Relaxed point defects in NbHfO4 (C2/m)

Each is one defect in a periodic cell, named by the atoms that it adds and removes. Nearby atoms may have rearranged, and its site needn't be the most stable one. Unless it was free, the lattice is the bulk crystal's, which may come from another functional.

One Nb vacancy (Hf16Nb15O64, net moment 1 μB), relaxed in r2SCAN:
95
Lattice="9.6689 6.2315 -0.1317 -9.6689 6.2315 0.1317 -0.2167 -6.2315 9.6945" pbc="T T T"
Nb -0.011 1.799 0.009
Nb 4.813 4.747 -0.044
Nb -0.004 7.682 0.01
Nb -0.009 10.824 0.011
Nb -4.834 4.87 0.072
Nb -4.837 7.569 0.085
O 3.986 3.113 0.89
O 3.823 6.229 0.923
O -0.971 9.427 0.937
O -0.866 -0.058 0.974
O -1.083 2.841 1.041
O -5.683 3.093 1.03
O -5.899 6.21 1.15
O -0.918 6.495 1.055
O 6.266 4.722 1.338
O 1.423 1.55 1.425
O 1.456 7.855 1.393
O -3.439 1.452 1.489
O 1.51 4.624 1.465
O -3.378 4.728 1.457
O -3.411 7.718 1.48
O -8.231 4.629 1.56
Hf 2.463 3.153 2.283
Hf -2.292 -0.011 2.436
Hf 6.989 3.097 2.395
Hf 2.145 6.174 2.429
Hf 2.175 0.006 2.509
Hf -7.124 3.094 2.477
Hf -2.647 3.094 2.478
Hf -2.31 6.204 2.477
O 8.147 4.585 3.295
O 3.318 1.49 3.392
O -1.51 4.569 3.41
O 3.332 4.714 3.385
O 3.332 7.727 3.367
O -1.537 7.863 3.443
O -1.546 1.599 3.466
O -6.354 4.711 3.519
O 0.979 3.087 3.824
O 5.621 3.102 3.813
O -3.844 -0.017 3.868
O 0.767 -0.023 3.935
O -8.688 3.104 3.932
O -4.048 3.111 3.942
O -3.848 6.221 3.878
O 0.754 6.215 3.888
Nb 4.717 1.368 4.789
Nb 4.722 4.858 4.792
Nb -0.101 7.953 4.846
Nb -0.123 -1.766 4.86
Nb -4.947 1.367 4.923
Nb -0.127 1.724 4.866
Nb -0.106 4.468 4.852
Nb -4.951 4.823 4.922
O -0.971 -0.014 5.806
O 3.617 -0.01 5.838
O 3.819 3.109 5.77
O 8.461 3.072 5.757
O -1.013 6.209 5.79
O 3.617 6.215 5.844
O -5.852 3.102 5.902
O -1.21 3.118 5.912
O 6.106 1.48 6.203
O 1.279 -1.667 6.302
O -3.547 -1.522 6.315
O -3.546 1.495 6.329
O 1.307 1.637 6.269
O 1.292 4.592 6.286
O -3.559 4.711 6.342
O -8.353 1.59 6.378
Hf 2.079 -0.028 7.233
Hf 2.449 3.103 7.185
Hf -2.418 6.231 7.21
Hf -2.352 -0.064 7.28
Hf 2.065 6.22 7.285
Hf -2.693 -3.078 7.424
Hf -7.254 3.088 7.365
Hf -2.774 3.083 7.366
O -1.716 -1.621 8.233
O 3.178 1.488 8.229
O 8.001 1.54 8.165
O 3.177 4.72 8.248
O 3.143 -1.506 8.252
O -1.672 1.626 8.313
O -1.682 4.632 8.296
O -6.458 1.454 8.361
O 5.6 -0.022 8.64
O 0.848 -3.398 8.668
O -3.988 -0.004 8.71
O 0.686 0.265 8.652
O 5.462 3.074 8.693
O 0.636 6.171 8.744
O -4.215 3.132 8.812
O 0.74 3.202 8.777
Nb 4.616 1.46 9.62
